Relaxed surfaces of Ba2PdFe3Ge4 (P42/mcm)

Miller indices refer to the conventional cell with roughly a = 6.0 Å, c = 11.5 Å. A slab's termination, or an adsorbate's site, needn't be the most stable one. Unless it was free, the lattice is the bulk crystal's, which may come from another functional.

A (001) slab (4 Ba, 6 Fe, 8 Ge and 2 Pd atoms), relaxed in r2SCAN:
20
Lattice="6.1078 0 0 0 6.1078 0 0 0 27.4201" pbc="T T F"
Ba 1.475 4.622 8.22
Ge 1.583 1.567 9.644
Ge 4.543 4.512 9.655
Fe 3.083 0.019 10.795
Pd 6.099 0.008 10.83
Fe 3.071 3.027 10.803
Fe 6.102 3.024 10.808
Ge 1.595 4.528 11.917
Ge 4.535 1.579 11.969
Ba 1.497 1.497 13.711
Ba 4.609 4.609 13.712
Ge 4.528 1.595 15.506
Ge 1.579 4.535 15.453
Fe 0.019 3.083 16.627
Fe 3.027 3.072 16.62
Pd 0.008 6.099 16.593
Fe 3.024 6.102 16.615
Ge 1.567 1.583 17.779
Ge 4.512 4.543 17.768
Ba 4.622 1.475 19.203

A (001) slab (4 Ba, 6 Fe, 8 Ge and 2 Pd atoms, net moment 1.3 μB), relaxed in r2SCAN with the first 8 atoms held:
20
Lattice="6.1078 0 0 0 6.1078 0 0 0 25.6485" pbc="T T F"
Pd 0 0 10.805
Fe 3.054 0 10.805
Fe 0 3.054 10.805
Fe 3.054 3.054 10.805
Ge 4.532 1.581 11.938
Ge 1.576 4.527 11.938
Ba 1.496 1.496 13.71
Ba 4.612 4.612 13.71
Ba 4.596 1.49 8.145
Ba 1.512 4.618 8.145
Ge 1.563 1.59 9.571
Ge 4.545 4.518 9.571
Ge 4.544 1.594 15.478
Ge 1.564 4.514 15.478
Pd 0 0 16.58
Fe 3.054 0 16.632
Fe 0 3.054 16.619
Fe 3.054 3.054 16.615
Ge 1.542 1.585 17.639
Ge 4.566 4.523 17.639

A (113) slab (16 Ba, 24 Fe, 32 Ge and 8 Pd atoms), relaxed in r2SCAN:
80
Lattice="8.6378 0 0 4.3189 17.4041 0 0 0 25.8925" pbc="T T F"
Ge 8.563 6.657 8.39
Fe 2.149 0.28 8.539
Fe 6.498 0.429 8.477
Ba 2.126 4.008 8.504
Fe 8.693 9.026 8.519
Ge 6.469 15.258 8.465
Ba 6.482 4.003 8.557
Ge 4.212 6.755 8.578
Pd 4.307 9.197 8.559
Ba 4.332 12.657 8.606
Ba 8.666 12.762 8.552
Ge 10.946 15.445 8.652
Ge 4.315 1.382 8.981
Ge 8.656 1.392 9.057
Ge 6.58 10.044 9.083
Ge 10.742 10.139 9.112
Fe 1.978 7.651 9.303
Fe 4.494 16.349 9.322
Fe 6.451 7.535 9.371
Pd 8.643 16.252 9.378
Fe 4.309 5.626 10.643
Pd 8.638 5.613 10.715
Fe 6.492 14.358 10.721
Fe 10.799 14.329 10.757
Ge 8.674 3.143 11.186
Ge 4.321 3.258 11.155
Ge 6.51 11.939 11.176
Ge 10.691 11.915 11.298
Ge 2.234 6.471 11.432
Ge 4.322 15.169 11.419
Ge 6.392 6.378 11.481
Ge 8.64 15.026 11.577
Ba 6.42 0.527 11.682
Ba 2.228 0.555 11.721
Ba 4.322 9.283 11.687
Ba 8.607 9.203 11.778
Fe 2.171 4.11 12.117
Fe 6.544 3.999 12.245
Pd 4.304 12.764 12.217
Fe 8.548 12.695 12.296
Fe 8.546 2.816 13.601
Pd 4.304 2.748 13.681
Fe 6.542 11.51 13.654
Fe 10.808 11.4 13.779
Ba 8.607 6.309 14.118
Ba 4.323 6.228 14.209
Ba 6.419 14.984 14.216
Ba 10.866 14.958 14.177
Ge 8.639 0.486 14.321
Ge 6.392 9.131 14.416
Ge 4.322 0.343 14.479
Ge 10.873 9.039 14.466
Ge 2.052 3.597 14.598
Ge 6.51 3.574 14.723
Ge 4.32 12.253 14.743
Ge 8.672 12.371 14.711
Fe 2.161 1.182 15.14
Fe 6.492 1.154 15.177
Pd 8.638 9.9 15.179
Fe 4.309 9.885 15.254
Fe 6.449 7.976 16.527
Pd 4.324 16.663 16.52
Fe 1.976 7.858 16.595
Fe 8.812 16.566 16.576
Ge 2.103 5.371 16.778
Ge 6.581 5.467 16.816
Ge 8.655 14.119 16.84
Ge 4.314 14.129 16.917
Ge 2.308 0.067 17.246
Ba 8.666 2.748 17.346
Ba 4.332 2.854 17.291
Pd 4.305 6.312 17.338
Ge 4.209 8.755 17.319
Ba 6.481 11.508 17.34
Ge 6.469 0.253 17.432
Fe 8.693 6.486 17.381
Ba 10.762 11.503 17.393
Fe 6.497 15.083 17.42
Fe 10.786 15.231 17.359
Ge 8.56 8.855 17.503
